Relaxed surfaces of Sc2CdN (P63/mmc)

Miller indices refer to the conventional cell with roughly a = 3.2 Å, c = 14.7 Å. A slab's termination, or an adsorbate's site, needn't be the most stable one. Unless it was free, the lattice is the bulk crystal's, which may come from another functional.

A (1 0 -1 12) slab (18 Cd, 18 N and 36 Sc atoms, net moment 10.7 μB), relaxed in r2SCAN with the first 32 atoms held:
72
Lattice="3.2325 0 0 0 36.8061 0 0 0 27.453" pbc="T T F"
N 1.616 3.59 11.644
N 1.616 21.993 11.644
Sc 1.616 5.792 11.996
Cd 1.616 30.343 12.025
Sc 1.616 18.088 12.055
Cd 0 11.088 12.407
Sc 0 23.344 12.377
Sc 0 35.639 12.436
N 0 1.035 12.788
N 0 19.438 12.788
Sc 0 3.237 13.14
Sc 0 15.532 13.199
Cd 0 27.788 13.169
Sc 1.616 20.789 13.521
Cd 1.616 8.533 13.551
Sc 1.616 33.084 13.58
N 1.616 16.883 13.932
N 1.616 35.286 13.932
Sc 1.616 0.682 14.284
Sc 1.616 12.977 14.343
Cd 1.616 25.233 14.313
Cd 0 5.978 14.695
Sc 0 18.233 14.665
Sc 0 30.529 14.724
N 0 14.328 15.076
N 0 32.731 15.076
Sc 0 34.933 15.427
Sc 0 10.422 15.487
Cd 0 22.678 15.457
Cd 1.616 3.423 15.838
Sc 1.616 15.678 15.809
Sc 1.616 27.974 15.868
Sc 1.616 28.38 7.638
Cd 1.616 3.334 7.703
Cd 0 21.107 8.014
N 0 29.712 8.306
Sc 0 25.81 8.633
Cd 0 0.978 8.711
Sc 1.616 6.359 9.019
Cd 1.616 18.675 9.03
Sc 1.616 30.979 9.016
N 1.616 8.253 9.378
N 1.616 27.119 9.37
Sc 1.616 23.198 9.773
Cd 1.616 35.327 9.778
Sc 0 3.883 10.192
Cd 0 16.219 10.167
Sc 0 28.47 10.18
N 0 6.049 10.447
Sc 0 8.499 10.5
N 0 24.554 10.473
Cd 0 32.944 10.849
Sc 0 20.642 10.934
Sc 1.616 25.883 11.239
Sc 1.616 1.376 11.322
Cd 1.616 13.649 11.302
N 1.616 30.182 16.234
N 1.616 11.775 16.255
Cd 1.616 20.111 16.547
Sc 1.616 32.37 16.546
Sc 1.616 7.911 16.601
Cd 0 1.045 16.812
Sc 0 13.09 16.942
Sc 0 25.413 16.982
N 0 9.171 17.325
N 0 27.632 17.375
Sc 0 29.818 17.695
Sc 1.616 10.516 18
Sc 1.616 22.907 18.095
N 1.616 25.078 18.457
Sc 1.616 27.234 18.847
Sc 0 24.731 19.925

A (10-13) slab (10 Cd, 10 N and 20 Sc atoms, net moment 2.8 μB), relaxed in r2SCAN with the first 15 atoms held:
40
Lattice="3.2325 0 0 1.6163 17.2253 0 0 0 27.5282" pbc="T T F"
Sc 1.616 2.627 12.307
Sc 3.233 8.425 12.338
Cd 1.616 14.138 12.323
N 3.233 1.106 12.526
Cd 3.233 5.298 12.73
Sc 1.616 11.012 12.714
Sc 3.233 16.81 12.746
N 1.616 9.036 13.748
Sc 3.233 1.262 14.751
Sc 1.616 7.06 14.783
Cd 3.233 12.774 14.767
N 3.233 16.966 14.97
Cd 1.616 3.933 15.174
Sc 3.233 9.647 15.158
Sc 1.616 15.445 15.19
Sc 3.233 10.827 7.561
Cd 3.233 7.719 8.312
N 1.616 11.517 8.768
Sc 3.233 3.93 9.895
Sc 1.616 9.691 9.968
Cd 3.233 15.51 10.034
N 1.616 2.51 10.096
Sc 3.233 12.299 10.123
Sc 3.233 0.985 10.328
Cd 1.616 6.53 10.466
N 3.233 10.389 11.323
N 3.233 7.667 16.186
Cd 1.616 11.424 17.169
Sc 3.233 17.091 17.211
Sc 3.233 5.715 17.308
N 1.616 15.584 17.414
Cd 3.233 2.519 17.509
Sc 1.616 8.33 17.573
Sc 3.233 14.027 17.573
N 1.616 6.447 18.69
Sc 1.616 15.651 19.55
Cd 3.233 10.081 19.616
N 3.233 14.171 19.804
Sc 3.233 7.044 19.93
Sc 1.616 12.731 19.977

A (10-18) slab (14 Cd, 14 N and 28 Sc atoms, net moment 6.2 μB), relaxed in r2SCAN:
56
Lattice="3.2325 0 0 0 26.9767 0 0 0 25.3044" pbc="T T F"
Sc 0 5.109 7.537
Cd 0 0.446 7.638
Sc 1.616 21.992 7.9
N 1.616 6.556 7.958
Sc 1.616 17.982 8.152
Sc 0 7.925 8.433
N 1.616 20.04 8.367
Cd 0 12.229 8.766
Sc 1.616 2.766 9.012
Cd 1.616 25.178 8.959
N 0 4.194 9.473
Sc 0 15.509 9.558
N 0 17.758 9.615
Sc 0 20 9.717
Sc 1.616 5.675 10.024
Cd 1.616 10.094 10.052
Cd 0 22.996 10.479
Sc 0 0.401 10.615
N 1.616 1.868 11.076
Sc 1.616 13.146 11.138
N 1.616 15.37 11.081
Sc 1.616 17.571 11.168
Cd 0 7.905 11.509
Sc 0 3.314 11.567
Sc 1.616 25.061 12.178
Cd 1.616 20.527 12.282
Sc 0 15.249 12.631
Sc 0 10.815 12.674
N 0 13.032 12.652
N 0 26.521 12.652
Cd 1.616 5.537 13.023
Sc 1.616 1.004 13.126
Sc 0 22.751 13.737
Cd 0 18.16 13.795
Sc 1.616 8.494 14.136
N 1.616 10.694 14.223
Sc 1.616 12.919 14.166
N 1.616 24.197 14.229
Sc 0 25.664 14.689
Cd 0 3.068 14.825
Cd 1.616 15.971 15.252
Sc 1.616 20.39 15.281
Sc 0 6.065 15.588
N 0 8.307 15.69
Sc 0 10.556 15.746
N 0 21.871 15.831
Cd 1.616 0.887 16.345
Sc 1.616 23.298 16.292
Cd 0 13.835 16.539
N 1.616 6.025 16.937
Sc 0 18.14 16.872
Sc 1.616 8.083 17.153
N 1.616 19.508 17.346
Sc 1.616 4.072 17.404
Cd 0 25.619 17.667
Sc 0 20.956 17.768

A (1 0 -1 11) slab (18 Cd, 18 N and 36 Sc atoms, net moment 11.1 μB), relaxed in r2SCAN with the first 40 atoms held:
72
Lattice="3.2325 0 0 1.6163 34.2701 0 0 0 29.4083" pbc="T T F"
Sc 3.233 31.165 11.779
Sc 3.233 2.159 11.925
N 3.233 16.662 11.852
Sc 3.233 18.875 12.13
Cd 1.616 24.181 12.364
N 1.616 32.539 12.466
Cd 3.233 6.627 12.569
Sc 1.616 11.934 12.803
Sc 1.616 28.649 13.008
N 1.616 14.146 13.081
Sc 3.233 33.913 13.154
Sc 1.616 16.359 13.359
Cd 3.233 21.666 13.593
N 3.233 30.024 13.695
Cd 1.616 4.111 13.797
Sc 3.233 9.418 14.031
Sc 3.233 26.134 14.236
N 3.233 11.631 14.309
Sc 1.616 31.398 14.382
Sc 3.233 13.844 14.587
Cd 1.616 19.15 14.821
N 1.616 27.508 14.923
Cd 3.233 1.596 15.026
Sc 1.616 6.903 15.26
N 1.616 9.115 15.538
Sc 1.616 23.618 15.465
Sc 3.233 28.882 15.611
Sc 1.616 11.328 15.816
Cd 3.233 16.635 16.05
N 3.233 24.993 16.152
Cd 3.233 33.351 16.254
Sc 3.233 4.387 16.488
Sc 3.233 21.103 16.693
N 3.233 6.6 16.766
Sc 1.616 26.367 16.839
Sc 3.233 8.813 17.044
Cd 1.616 14.119 17.278
N 1.616 22.477 17.381
Cd 1.616 30.835 17.483
Sc 1.616 1.872 17.717
Cd 1.616 34.063 7.648
Sc 3.233 4.501 8.219
Cd 3.233 31.643 8.738
N 1.616 5.865 8.842
Sc 1.616 1.97 9.325
Sc 3.233 7.154 9.503
Cd 1.616 29.223 9.925
N 3.233 3.323 10.001
Cd 3.233 11.304 10.338
Sc 1.616 16.994 10.416
Sc 1.616 33.691 10.574
Sc 1.616 4.701 10.766
N 1.616 18.82 10.956
N 1.616 0.802 11.241
Cd 3.233 26.76 11.166
Cd 1.616 9.033 11.383
Sc 3.233 14.437 11.585
Sc 1.616 18.648 17.911
N 1.616 4.088 18.016
Sc 3.233 23.82 18.055
Sc 1.616 6.285 18.25
N 3.233 19.931 18.584
Cd 3.233 28.309 18.729
Sc 1.616 33.612 18.922
N 3.233 1.579 19.237
Sc 1.616 21.314 19.206
Sc 3.233 3.774 19.482
Cd 1.616 25.908 19.771
Sc 3.233 31.144 20.125
N 3.233 33.33 20.407
Sc 1.616 1.227 20.722
Sc 1.616 33.036 21.887
